Relaxed point defects in CdS2O6F2 (P-3)

Each is one defect in a periodic cell, named by the atoms that it adds and removes. Nearby atoms may have rearranged, and its site needn't be the most stable one. Unless it was free, the lattice is the bulk crystal's, which may come from another functional.

Ru in place of one Cd atom (Cd7F16O48RuS16), relaxed in HSE06:
88
Lattice="-5.1292 -8.884 0 -10.2583 0 0 0 0 -13.7762" pbc="T T T"
O -5.717 -7.267 -12.562
O -1.105 -1.324 -12.565
O -8.557 -0.296 -12.565
O -3.733 -5.886 -12.461
O -8.355 -2.705 -12.464
O -3.291 -0.291 -12.459
O -10.886 -7.161 -12.449
O -8.87 -5.848 -12.448
O -5.919 -4.875 -12.42
O -11.016 -4.758 -12.448
O -3.076 -2.691 -12.423
O -6.387 -1.317 -12.411
S -5.119 -6.031 -12.147
S -10.257 -5.923 -12.106
S -7.788 -1.432 -12.146
S -2.474 -1.422 -12.148
F -5.141 -6.119 -10.606
F -10.258 -5.923 -10.565
F -7.863 -1.369 -10.606
F -2.383 -1.399 -10.608
F -12.811 -7.391 -10.115
F -7.704 -7.401 -10.115
F -10.251 -2.976 -10.115
F -5.128 -2.961 -10.142
S -12.815 -7.405 -8.573
S -7.694 -7.4 -8.573
S -10.26 -2.968 -8.573
S -5.128 -2.962 -8.599
O -4.359 -4.121 -8.26
O -6.516 -3.049 -8.26
O -4.51 -1.717 -8.259
O -12.053 -8.571 -8.242
O -6.93 -8.562 -8.237
O -14.203 -7.485 -8.237
O -9.08 -7.475 -8.226
O -12.188 -6.167 -8.222
O -7.066 -6.158 -8.239
O -9.501 -4.13 -8.224
O -11.65 -3.044 -8.241
O -9.636 -1.726 -8.234
Cd -12.822 -4.443 -6.889
Cd -7.692 -4.443 -6.889
Cd -10.257 -0.001 -6.889
Cd -5.128 0 -6.889
O -5.885 -4.756 -5.551
O -3.197 -2.718 -5.555
O -6.304 -1.41 -5.554
O -10.876 -7.168 -5.52
O -5.75 -7.161 -5.544
O -8.87 -5.836 -5.518
O -3.736 -5.842 -5.538
O -11.027 -4.764 -5.518
O -8.319 -2.727 -5.54
O -1.181 -1.401 -5.542
O -8.454 -0.323 -5.542
O -3.331 -0.314 -5.538
S -10.258 -5.923 -5.179
S -5.125 -5.919 -5.205
S -7.69 -1.486 -5.206
S -2.57 -1.48 -5.206
F -5.133 -5.913 -3.663
F -7.68 -1.485 -3.664
F -2.573 -1.493 -3.664
F -10.259 -5.924 -3.636
F -12.995 -7.49 -3.172
F -7.532 -7.514 -3.173
F -5.13 -2.959 -3.211
F -10.24 -2.769 -3.174
S -5.127 -2.962 -1.671
S -12.907 -7.465 -1.632
S -7.597 -7.452 -1.633
S -10.264 -2.856 -1.634
O -8.997 -7.567 -1.359
O -12.305 -6.196 -1.359
O -9.464 -4.01 -1.359
O -12.09 -8.595 -1.318
O -7.029 -6.179 -1.317
O -4.369 -4.127 -1.332
O -11.651 -3 -1.321
O -6.514 -3.036 -1.326
O -4.497 -1.724 -1.327
O -6.825 -8.589 -1.22
O -14.277 -7.562 -1.217
O -9.666 -1.619 -1.221
Cd -12.821 -4.443 -0.003
Cd -7.692 -4.443 -0.001
Ru -10.257 -0.001 -0.003
Cd -5.128 -0.001 0.001

V in place of one Cd atom (Cd7F16O48S16V, charge -1, atomic moments summing to 2.1 μB), loosely relaxed in r2SCAN+rVV10:
88
Lattice="-5.1292 -8.884 0 -10.2583 0 0 0 0 -13.7762" pbc="T T T"
O -5.695 -7.241 -12.568
O -1.132 -1.322 -12.572
O -8.55 -0.322 -12.568
O -10.93 -7.152 -12.448
O -8.854 -5.89 -12.44
O -3.697 -5.867 -12.406
O -5.896 -4.829 -12.416
O -10.987 -4.723 -12.445
O -8.359 -2.743 -12.404
O -3.129 -2.692 -12.425
O -6.363 -1.359 -12.411
O -3.323 -0.272 -12.405
S -5.105 -5.998 -12.127
S -10.258 -5.922 -12.103
S -7.772 -1.455 -12.125
S -2.503 -1.427 -12.132
F -5.164 -6.112 -10.566
F -2.382 -1.428 -10.571
F -7.842 -1.35 -10.564
F -10.264 -5.922 -10.535
F -12.807 -7.395 -10.155
F -7.703 -7.403 -10.155
F -10.249 -2.975 -10.154
F -5.122 -2.963 -10.181
S -12.816 -7.408 -8.578
S -7.694 -7.402 -8.578
S -10.26 -2.967 -8.577
S -5.127 -2.964 -8.603
O -4.381 -4.155 -8.269
O -6.532 -3.016 -8.272
O -4.472 -1.722 -8.265
O -12.082 -8.607 -8.248
O -6.958 -8.6 -8.246
O -14.221 -7.448 -8.248
O -9.097 -7.439 -8.236
O -12.148 -6.175 -8.231
O -7.024 -6.168 -8.245
O -9.527 -4.164 -8.234
O -11.666 -3.004 -8.248
O -9.594 -1.731 -8.24
Cd -12.822 -4.442 -6.889
Cd -7.691 -4.443 -6.889
Cd -10.257 0 -6.888
Cd -5.127 -0.001 -6.89
O -10.913 -7.163 -5.516
O -5.792 -7.153 -5.536
O -8.852 -5.869 -5.507
O -3.72 -5.881 -5.53
O -11.003 -4.731 -5.51
O -5.858 -4.721 -5.539
O -8.36 -2.719 -5.533
O -3.236 -2.711 -5.546
O -6.288 -1.446 -5.544
O -1.164 -1.438 -5.531
O -8.426 -0.286 -5.532
O -3.303 -0.279 -5.531
S -10.257 -5.921 -5.176
S -5.125 -5.917 -5.199
S -7.69 -1.484 -5.201
S -2.569 -1.478 -5.201
F -10.264 -5.925 -3.598
F -5.132 -5.912 -3.622
F -7.679 -1.484 -3.624
F -2.576 -1.489 -3.624
F -13.002 -7.464 -3.212
F -7.554 -7.532 -3.213
F -5.121 -2.964 -3.238
F -10.217 -2.776 -3.219
S -12.878 -7.462 -1.652
S -7.619 -7.427 -1.651
S -5.125 -2.964 -1.669
S -10.273 -2.885 -1.658
O -12.063 -8.619 -1.376
O -9.027 -7.522 -1.36
O -12.254 -6.195 -1.36
O -7.028 -6.141 -1.373
O -9.485 -4.056 -1.368
O -11.682 -3.019 -1.378
O -4.396 -4.163 -1.329
O -6.528 -2.996 -1.33
O -4.452 -1.733 -1.325
O -6.841 -8.561 -1.212
O -14.249 -7.566 -1.212
O -9.683 -1.642 -1.218
Cd -12.817 -4.443 -0.004
Cd -7.694 -4.443 0.001
Cd -5.129 -0.001 0
V -0.002 -0.003 -0.004

V in place of one Cd atom (Cd7F16O48S16V, atomic moments summing to 2.7 μB), relaxed in r2SCAN+rVV10:
88
Lattice="-5.1292 -8.884 0 -10.2583 0 0 0 0 -13.7762" pbc="T T T"
O -5.71 -7.239 -12.582
O -1.148 -1.33 -12.584
O -8.552 -0.334 -12.576
O -10.949 -7.153 -12.477
O -8.862 -5.913 -12.481
O -10.98 -4.725 -12.48
O -3.718 -5.853 -12.419
O -5.924 -4.831 -12.407
O -8.341 -2.754 -12.423
O -3.125 -2.72 -12.404
O -6.358 -1.349 -12.402
O -3.347 -0.3 -12.422
S -5.124 -5.999 -12.136
S -10.263 -5.93 -12.139
S -7.77 -1.462 -12.134
S -2.515 -1.442 -12.137
F -5.166 -6.12 -10.578
F -10.262 -5.927 -10.577
F -7.855 -1.371 -10.575
F -2.389 -1.416 -10.579
F -12.814 -7.392 -10.12
F -7.719 -7.406 -10.12
F -10.258 -2.984 -10.12
F -5.129 -2.964 -10.141
S -12.82 -7.411 -8.556
S -7.7 -7.403 -8.557
S -10.268 -2.97 -8.557
S -5.132 -2.967 -8.577
O -12.074 -8.602 -8.23
O -6.952 -8.59 -8.223
O -14.222 -7.464 -8.224
O -9.098 -7.45 -8.207
O -12.164 -6.175 -8.206
O -7.041 -6.161 -8.231
O -9.525 -4.158 -8.209
O -4.374 -4.149 -8.243
O -11.671 -3.02 -8.228
O -6.534 -3.033 -8.244
O -9.614 -1.729 -8.223
O -4.489 -1.721 -8.238
Cd -7.698 -4.447 -6.892
Cd -2.569 -4.447 -6.889
Cd -5.134 -0.005 -6.888
Cd -0.004 -0.005 -6.891
O -5.784 -7.163 -5.563
O -5.872 -4.734 -5.571
O -8.356 -2.732 -5.556
O -3.231 -2.719 -5.572
O -6.299 -1.442 -5.569
O -1.173 -1.428 -5.556
O -8.445 -0.303 -5.557
O -10.907 -7.172 -5.539
O -8.862 -5.86 -5.537
O -3.726 -5.872 -5.548
O -11.021 -4.744 -5.537
O -3.322 -0.291 -5.548
S -10.263 -5.925 -5.202
S -5.131 -5.922 -5.224
S -7.699 -1.492 -5.224
S -2.575 -1.482 -5.222
F -5.146 -5.912 -3.661
F -7.684 -1.494 -3.661
F -2.581 -1.502 -3.658
F -10.264 -5.927 -3.639
F -13.001 -7.483 -3.207
F -7.553 -7.525 -3.21
F -5.133 -2.966 -3.201
F -10.234 -2.783 -3.208
S -7.635 -7.438 -1.651
S -12.882 -7.459 -1.648
S -5.133 -2.97 -1.639
S -10.276 -2.902 -1.65
O -12.054 -8.604 -1.36
O -9.046 -7.55 -1.381
O -12.272 -6.183 -1.373
O -7.063 -6.146 -1.361
O -9.472 -4.067 -1.379
O -11.681 -3.052 -1.366
O -4.417 -4.177 -1.303
O -6.535 -2.987 -1.3
O -4.447 -1.748 -1.296
O -6.85 -8.566 -1.212
O -14.252 -7.57 -1.21
O -9.694 -1.659 -1.207
Cd -2.57 -4.45 -0.002
Cd -7.699 -4.449 -0.003
Cd -5.136 -0.007 -0.002
V -0.005 -0.005 -0.007

V in place of one Cd atom (Cd7F16O48S16V, charge +1, atomic moments summing to 1.9 μB), loosely relaxed in HSE06:
88
Lattice="-5.1292 -8.884 0 -10.2583 0 0 0 0 -13.7762" pbc="T T T"
O -5.648 -7.34 -12.626
O -1.096 -1.227 -12.625
O -8.669 -0.34 -12.621
O -10.918 -7.156 -12.513
O -8.875 -5.887 -12.519
O -10.996 -4.753 -12.518
O -3.726 -5.899 -12.432
O -5.947 -4.965 -12.402
O -8.374 -2.724 -12.436
O -2.997 -2.679 -12.396
O -6.459 -1.262 -12.398
O -3.306 -0.288 -12.432
S -10.262 -5.932 -12.162
S -5.107 -6.081 -12.135
S -7.845 -1.437 -12.133
S -2.456 -1.39 -12.133
F -5.158 -6.253 -10.62
F -10.261 -5.928 -10.63
F -7.972 -1.312 -10.618
F -2.279 -1.342 -10.619
F -5.129 -2.963 -10.165
F -12.801 -7.391 -10.118
F -7.727 -7.399 -10.118
F -10.264 -2.993 -10.119
S -12.814 -7.411 -8.568
S -7.704 -7.396 -8.568
S -10.273 -2.974 -8.569
S -5.132 -2.965 -8.613
O -4.357 -4.123 -8.282
O -6.521 -3.059 -8.283
O -4.518 -1.717 -8.277
O -12.058 -8.582 -8.245
O -6.937 -8.56 -8.245
O -14.205 -7.491 -8.246
O -9.087 -7.468 -8.214
O -12.185 -6.176 -8.214
O -7.067 -6.155 -8.247
O -9.516 -4.137 -8.22
O -11.664 -3.044 -8.243
O -9.646 -1.729 -8.246
Cd -7.698 -4.447 -6.892
Cd -2.569 -4.447 -6.889
Cd -5.135 -0.005 -6.888
Cd -0.005 -0.004 -6.891
O -5.881 -4.754 -5.563
O -3.211 -2.716 -5.564
O -6.312 -1.425 -5.56
O -10.877 -7.175 -5.501
O -5.752 -7.161 -5.54
O -8.873 -5.833 -5.5
O -3.733 -5.847 -5.533
O -11.037 -4.769 -5.498
O -8.333 -2.737 -5.543
O -1.192 -1.4 -5.533
O -8.461 -0.332 -5.535
O -3.34 -0.311 -5.532
S -10.262 -5.926 -5.167
S -5.125 -5.917 -5.212
S -7.697 -1.499 -5.212
S -2.583 -1.481 -5.21
F -5.139 -5.902 -3.663
F -7.68 -1.502 -3.663
F -2.594 -1.502 -3.661
F -10.262 -5.927 -3.615
F -13.11 -7.554 -3.165
F -7.433 -7.582 -3.167
F -10.246 -2.651 -3.167
F -5.131 -2.964 -3.149
S -7.559 -7.461 -1.652
S -10.294 -2.822 -1.652
S -12.942 -7.511 -1.65
S -5.132 -2.97 -1.617
O -8.945 -7.639 -1.387
O -12.397 -6.225 -1.379
O -9.448 -3.934 -1.385
O -11.673 -3.008 -1.352
O -12.093 -8.616 -1.35
O -7.029 -6.175 -1.346
O -4.399 -4.151 -1.268
O -6.519 -3.015 -1.263
O -4.476 -1.748 -1.257
O -6.735 -8.559 -1.168
O -14.304 -7.675 -1.164
O -9.756 -1.561 -1.164
Cd -2.57 -4.451 -0.002
Cd -7.7 -4.449 -0.003
Cd -5.135 -0.008 -0.002
V -0.008 -0.009 -0.007

V in place of one Cd atom (Cd7F16O48S16V, atomic moments summing to 2.7 μB), loosely relaxed in HSE06:
88
Lattice="-5.1292 -8.884 0 -10.2583 0 0 0 0 -13.7762" pbc="T T T"
O -5.68 -7.242 -12.571
O -1.163 -1.305 -12.572
O -8.567 -0.36 -12.567
O -10.92 -7.154 -12.472
O -8.875 -5.887 -12.476
O -10.995 -4.75 -12.474
O -3.734 -5.829 -12.406
O -5.933 -4.856 -12.397
O -8.313 -2.75 -12.41
O -3.1 -2.719 -12.395
O -6.372 -1.328 -12.394
O -3.358 -0.327 -12.407
S -5.125 -6.003 -12.12
S -10.263 -5.93 -12.127
S -7.769 -1.459 -12.119
S -2.513 -1.444 -12.119
F -5.165 -6.112 -10.582
F -10.261 -5.928 -10.586
F -7.848 -1.375 -10.581
F -2.398 -1.421 -10.582
F -12.815 -7.394 -10.116
F -7.716 -7.408 -10.116
F -10.259 -2.981 -10.117
F -5.129 -2.963 -10.143
S -12.819 -7.408 -8.574
S -7.702 -7.401 -8.575
S -10.269 -2.972 -8.575
S -5.132 -2.965 -8.601
O -4.362 -4.122 -8.259
O -6.519 -3.057 -8.26
O -4.517 -1.721 -8.254
O -12.061 -8.575 -8.241
O -6.939 -8.563 -8.235
O -14.206 -7.49 -8.235
O -9.086 -7.475 -8.216
O -12.19 -6.173 -8.216
O -7.069 -6.162 -8.241
O -9.512 -4.134 -8.22
O -11.657 -3.045 -8.238
O -9.644 -1.731 -8.236
Cd -7.698 -4.447 -6.892
Cd -2.569 -4.447 -6.889
Cd -5.134 -0.005 -6.889
Cd -0.004 -0.005 -6.891
O -5.886 -4.759 -5.562
O -3.205 -2.72 -5.563
O -6.311 -1.418 -5.56
O -10.879 -7.172 -5.524
O -5.755 -7.161 -5.549
O -8.876 -5.836 -5.523
O -3.74 -5.847 -5.538
O -11.034 -4.771 -5.522
O -8.328 -2.731 -5.547
O -1.189 -1.404 -5.545
O -8.458 -0.331 -5.544
O -3.335 -0.319 -5.538
S -10.263 -5.927 -5.179
S -5.13 -5.921 -5.206
S -7.695 -1.494 -5.206
S -2.577 -1.486 -5.204
F -5.144 -5.915 -3.664
F -7.687 -1.492 -3.665
F -2.579 -1.499 -3.663
F -10.263 -5.927 -3.638
F -12.991 -7.477 -3.201
F -7.561 -7.521 -3.203
F -5.132 -2.965 -3.194
F -10.235 -2.793 -3.203
S -12.886 -7.457 -1.663
S -7.636 -7.438 -1.666
S -5.133 -2.968 -1.654
S -10.274 -2.899 -1.666
O -12.044 -8.576 -1.373
O -9.032 -7.571 -1.388
O -12.297 -6.184 -1.382
O -7.091 -6.148 -1.374
O -9.463 -4.043 -1.387
O -11.664 -3.076 -1.379
O -4.402 -4.15 -1.31
O -6.521 -3.012 -1.306
O -4.475 -1.746 -1.303
O -6.837 -8.538 -1.222
O -14.238 -7.596 -1.218
O -9.722 -1.659 -1.217
Cd -7.699 -4.449 -0.003
Cd -2.57 -4.45 -0.002
Cd -5.136 -0.007 -0.001
V -0.009 -0.009 -0.007

Co in place of one Cd atom (Cd7CoF16O48S16, charge +1, atomic moments summing to 3.9 μB), loosely relaxed in r2SCAN+rVV10:
88
Lattice="-5.1292 -8.884 0 -10.2583 0 0 0 0 -13.7762" pbc="T T T"
O -8.634 -0.283 -12.65
O -5.684 -7.368 -12.623
O -1.054 -1.229 -12.618
O -10.94 -7.156 -12.511
O -3.713 -5.953 -12.494
O -8.862 -5.901 -12.503
O -10.988 -4.73 -12.513
O -8.424 -2.706 -12.491
O -3.277 -0.249 -12.469
O -5.935 -4.964 -12.418
O -2.993 -2.665 -12.403
O -6.445 -1.295 -12.418
S -5.103 -6.105 -12.165
S -10.264 -5.929 -12.16
S -7.855 -1.426 -12.173
S -2.436 -1.368 -12.15
F -5.122 -6.257 -10.625
F -10.27 -5.928 -10.608
F -7.99 -1.318 -10.634
F -2.275 -1.309 -10.613
F -5.129 -2.967 -10.169
F -12.807 -7.392 -10.125
F -7.726 -7.397 -10.125
F -10.262 -2.995 -10.127
S -12.815 -7.414 -8.555
S -7.7 -7.395 -8.555
S -10.274 -2.975 -8.557
S -5.132 -2.967 -8.597
O -4.37 -4.146 -8.266
O -6.536 -3.037 -8.271
O -4.494 -1.716 -8.266
O -12.073 -8.609 -8.236
O -6.951 -8.585 -8.232
O -14.219 -7.468 -8.23
O -9.097 -7.441 -8.202
O -12.159 -6.179 -8.202
O -7.034 -6.156 -8.238
O -9.533 -4.161 -8.205
O -11.68 -3.019 -8.235
O -9.621 -1.73 -8.235
Cd -7.696 -4.447 -6.894
Cd -2.569 -4.447 -6.889
Cd -5.133 -0.004 -6.889
Cd -0.004 -0.005 -6.891
O -5.775 -7.161 -5.55
O -5.862 -4.73 -5.578
O -8.362 -2.738 -5.551
O -3.236 -2.713 -5.576
O -6.299 -1.453 -5.578
O -10.899 -7.177 -5.512
O -8.857 -5.856 -5.517
O -3.716 -5.873 -5.54
O -11.023 -4.746 -5.515
O -1.176 -1.424 -5.55
O -8.445 -0.309 -5.549
O -3.322 -0.284 -5.542
S -10.26 -5.925 -5.185
S -5.123 -5.917 -5.224
S -7.697 -1.5 -5.228
S -2.58 -1.479 -5.224
F -5.141 -5.897 -3.654
F -7.674 -1.503 -3.657
F -2.587 -1.501 -3.654
F -10.258 -5.923 -3.614
F -13.123 -7.593 -3.17
F -5.128 -2.962 -3.171
F -10.281 -2.648 -3.16
F -7.418 -7.576 -3.148
S -12.966 -7.537 -1.632
S -7.551 -7.471 -1.609
S -5.131 -2.97 -1.619
S -10.297 -2.798 -1.62
O -8.96 -7.6 -1.361
O -12.406 -6.241 -1.377
O -9.458 -3.934 -1.367
O -12.128 -8.657 -1.312
O -6.98 -6.192 -1.291
O -4.407 -4.171 -1.274
O -11.685 -2.956 -1.289
O -6.533 -2.998 -1.275
O -4.455 -1.744 -1.262
O -14.351 -7.673 -1.169
O -9.722 -1.531 -1.165
O -6.774 -8.617 -1.135
Cd -2.571 -4.453 -0.002
Cd -7.699 -4.449 -0.002
Cd -5.137 -0.007 -0.002
Co -0.009 -0.008 -0.006

Co in place of one Cd atom (Cd7CoF16O48S16, atomic moments summing to 3 μB), relaxed in r2SCAN+rVV10:
88
Lattice="-5.1292 -8.884 0 -10.2583 0 0 0 0 -13.7762" pbc="T T T"
O -5.709 -7.264 -12.599
O -1.103 -1.291 -12.599
O -8.581 -0.289 -12.598
O -10.937 -7.145 -12.466
O -8.862 -5.886 -12.473
O -3.716 -5.87 -12.455
O -10.991 -4.717 -12.465
O -8.375 -2.714 -12.46
O -3.309 -0.26 -12.457
O -5.92 -4.851 -12.42
O -3.088 -2.678 -12.419
O -6.39 -1.321 -12.417
S -5.119 -6.021 -12.16
S -7.805 -1.426 -12.16
S -2.475 -1.398 -12.16
S -10.262 -5.916 -12.128
F -5.146 -6.137 -10.601
F -10.256 -5.917 -10.566
F -2.362 -1.364 -10.601
F -7.893 -1.348 -10.601
F -12.816 -7.375 -10.122
F -7.714 -7.389 -10.121
F -10.252 -2.978 -10.119
F -5.134 -2.96 -10.147
S -12.819 -7.4 -8.559
S -7.696 -7.389 -8.557
S -10.268 -2.963 -8.555
S -5.133 -2.958 -8.583
O -12.072 -8.592 -8.238
O -6.947 -8.577 -8.226
O -14.221 -7.456 -8.224
O -9.094 -7.438 -8.206
O -12.164 -6.165 -8.202
O -7.037 -6.149 -8.228
O -9.527 -4.15 -8.202
O -4.372 -4.136 -8.246
O -11.672 -3.011 -8.231
O -6.535 -3.025 -8.247
O -9.615 -1.721 -8.221
O -4.493 -1.708 -8.25
Cd -10.262 -8.878 -6.895
Cd -5.132 -8.879 -6.891
Cd -7.696 -4.436 -6.888
Cd -2.569 -4.436 -6.889
O -5.779 -7.154 -5.558
O -5.868 -4.725 -5.574
O -3.233 -2.705 -5.577
O -6.296 -1.434 -5.579
O -1.174 -1.417 -5.559
O -8.443 -0.295 -5.561
O -3.321 -0.278 -5.555
O -10.902 -7.165 -5.538
O -3.722 -5.863 -5.549
O -8.861 -5.847 -5.532
O -11.024 -4.737 -5.531
O -8.353 -2.723 -5.546
S -10.263 -5.917 -5.198
S -5.126 -5.912 -5.223
S -7.694 -1.481 -5.225
S -2.576 -1.469 -5.226
F -5.14 -5.899 -3.659
F -7.672 -1.472 -3.661
F -2.584 -1.486 -3.663
F -10.263 -5.921 -3.634
F -13.021 -7.494 -3.181
F -7.508 -7.514 -3.186
F -5.129 -2.955 -3.214
F -10.254 -2.724 -3.183
S -5.132 -2.955 -1.652
S -12.913 -7.462 -1.622
S -7.593 -7.439 -1.626
S -10.278 -2.836 -1.623
O -9.007 -7.552 -1.367
O -12.298 -6.184 -1.36
O -9.48 -4.009 -1.362
O -12.082 -8.602 -1.324
O -7.029 -6.147 -1.325
O -4.405 -4.154 -1.31
O -11.68 -2.985 -1.324
O -6.535 -2.985 -1.315
O -4.46 -1.726 -1.31
O -6.809 -8.572 -1.192
O -14.286 -7.566 -1.187
O -9.684 -1.594 -1.188
Cd -10.261 -8.877 -0.001
Co -5.131 -8.871 -0.006
Cd -7.7 -4.432 -0.003
Cd -2.566 -4.431 -0.002

Co in place of one Cd atom (Cd7CoF16O48S16, charge +1, atomic moments summing to 3.9 μB), relaxed in HSE06:
88
Lattice="-5.1292 -8.884 0 -10.2583 0 0 0 0 -13.7762" pbc="T T T"
O -5.647 -7.382 -12.621
O -1.059 -1.196 -12.62
O -8.66 -0.302 -12.645
O -10.914 -7.155 -12.517
O -8.876 -5.878 -12.511
O -3.724 -5.941 -12.479
O -11.001 -4.752 -12.521
O -8.405 -2.699 -12.482
O -3.281 -0.266 -12.459
O -5.947 -5.006 -12.405
O -2.952 -2.655 -12.401
O -6.471 -1.264 -12.406
S -5.098 -6.119 -12.15
S -10.265 -5.928 -12.162
S -7.865 -1.42 -12.161
S -2.427 -1.359 -12.144
F -5.122 -6.283 -10.633
F -10.27 -5.927 -10.63
F -8.003 -1.306 -10.643
F -2.261 -1.303 -10.628
F -5.128 -2.966 -10.175
F -12.8 -7.389 -10.117
F -7.727 -7.395 -10.119
F -10.262 -2.997 -10.121
S -12.811 -7.412 -8.567
S -7.701 -7.394 -8.568
S -10.274 -2.977 -8.571
S -5.131 -2.966 -8.621
O -4.356 -4.123 -8.287
O -6.521 -3.06 -8.292
O -4.519 -1.716 -8.287
O -12.056 -8.585 -8.246
O -6.939 -8.561 -8.244
O -14.202 -7.489 -8.242
O -9.085 -7.461 -8.213
O -12.18 -6.179 -8.213
O -7.062 -6.155 -8.248
O -9.52 -4.14 -8.218
O -11.666 -3.044 -8.248
O -9.647 -1.732 -8.247
Cd -7.697 -4.447 -6.893
Cd -2.569 -4.447 -6.89
Cd -5.133 -0.005 -6.89
Cd -0.004 -0.005 -6.891
O -5.875 -4.752 -5.567
O -3.215 -2.715 -5.566
O -6.312 -1.434 -5.568
O -10.875 -7.176 -5.491
O -5.751 -7.16 -5.538
O -8.873 -5.834 -5.495
O -3.73 -5.849 -5.529
O -11.038 -4.771 -5.495
O -8.335 -2.74 -5.541
O -1.193 -1.404 -5.538
O -8.458 -0.333 -5.538
O -3.339 -0.309 -5.533
S -10.261 -5.926 -5.161
S -5.124 -5.916 -5.211
S -7.696 -1.502 -5.215
S -2.584 -1.481 -5.212
F -5.14 -5.897 -3.661
F -7.673 -1.505 -3.665
F -2.594 -1.504 -3.662
F -10.26 -5.924 -3.608
F -13.138 -7.599 -3.153
F -5.126 -2.962 -3.151
F -10.28 -2.622 -3.151
F -7.406 -7.59 -3.138
S -12.975 -7.544 -1.637
S -7.54 -7.477 -1.621
S -5.13 -2.969 -1.619
S -10.301 -2.784 -1.633
O -8.933 -7.632 -1.373
O -12.447 -6.25 -1.378
O -9.447 -3.892 -1.378
O -12.123 -8.639 -1.32
O -6.998 -6.199 -1.3
O -4.393 -4.147 -1.267
O -11.674 -2.966 -1.303
O -6.518 -3.021 -1.268
O -4.48 -1.744 -1.258
O -14.345 -7.704 -1.164
O -9.758 -1.517 -1.165
O -6.746 -8.596 -1.139
Cd -2.571 -4.452 -0.002
Cd -7.698 -4.448 -0.002
Cd -5.137 -0.007 -0.002
Co -0.009 -0.008 -0.004

Co in place of one Cd atom (Cd7CoF16O48S16, atomic moments summing to 2.9 μB), loosely relaxed in HSE06:
88
Lattice="-5.1292 -8.884 0 -10.2583 0 0 0 0 -13.7762" pbc="T T T"
O -5.682 -7.256 -12.589
O -1.127 -1.271 -12.589
O -8.586 -0.321 -12.588
O -10.912 -7.146 -12.465
O -8.875 -5.864 -12.472
O -11.002 -4.741 -12.462
O -3.733 -5.847 -12.443
O -5.931 -4.869 -12.413
O -8.348 -2.713 -12.448
O -3.072 -2.682 -12.413
O -6.396 -1.304 -12.412
O -3.319 -0.289 -12.443
S -5.121 -6.017 -12.144
S -10.262 -5.918 -12.122
S -7.795 -1.43 -12.144
S -2.481 -1.408 -12.143
F -5.149 -6.13 -10.606
F -10.257 -5.917 -10.581
F -7.887 -1.351 -10.607
F -2.368 -1.368 -10.606
F -12.814 -7.376 -10.113
F -7.713 -7.39 -10.112
F -10.253 -2.977 -10.111
F -5.133 -2.96 -10.148
S -12.818 -7.396 -8.572
S -7.699 -7.385 -8.571
S -10.267 -2.962 -8.569
S -5.133 -2.955 -8.606
O -4.362 -4.111 -8.263
O -6.52 -3.046 -8.263
O -4.516 -1.709 -8.266
O -12.062 -8.567 -8.247
O -6.939 -8.551 -8.236
O -14.206 -7.477 -8.234
O -9.083 -7.458 -8.215
O -12.185 -6.164 -8.211
O -7.062 -6.148 -8.236
O -9.517 -4.127 -8.212
O -11.658 -3.033 -8.24
O -9.638 -1.723 -8.231
Cd -10.262 -8.877 -6.895
Cd -5.132 -8.878 -6.891
Cd -7.697 -4.435 -6.889
Cd -2.568 -4.436 -6.889
O -5.878 -4.747 -5.564
O -3.212 -2.706 -5.569
O -6.308 -1.413 -5.571
O -10.879 -7.163 -5.523
O -5.755 -7.152 -5.548
O -8.875 -5.825 -5.517
O -3.736 -5.84 -5.54
O -11.033 -4.761 -5.515
O -8.328 -2.723 -5.538
O -1.189 -1.396 -5.548
O -8.452 -0.32 -5.549
O -3.332 -0.303 -5.545
S -10.262 -5.919 -5.177
S -5.126 -5.912 -5.209
S -7.691 -1.484 -5.211
S -2.578 -1.474 -5.212
F -5.139 -5.9 -3.668
F -7.673 -1.472 -3.67
F -2.585 -1.486 -3.671
F -10.264 -5.921 -3.635
F -13.016 -7.49 -3.176
F -7.513 -7.512 -3.179
F -5.129 -2.955 -3.2
F -10.251 -2.731 -3.177
S -5.132 -2.953 -1.659
S -12.908 -7.452 -1.638
S -7.602 -7.434 -1.641
S -10.276 -2.843 -1.639
O -9 -7.569 -1.372
O -12.316 -6.179 -1.365
O -9.468 -3.992 -1.37
O -12.073 -8.574 -1.337
O -7.054 -6.149 -1.337
O -4.394 -4.13 -1.313
O -11.664 -3.009 -1.337
O -6.521 -3.008 -1.317
O -4.484 -1.726 -1.312
O -6.804 -8.539 -1.201
O -14.264 -7.587 -1.197
O -9.711 -1.604 -1.197
Cd -10.262 -8.877 -0.002
Co -5.131 -8.871 -0.005
Cd -7.7 -4.432 -0.003
Cd -2.566 -4.431 -0.002
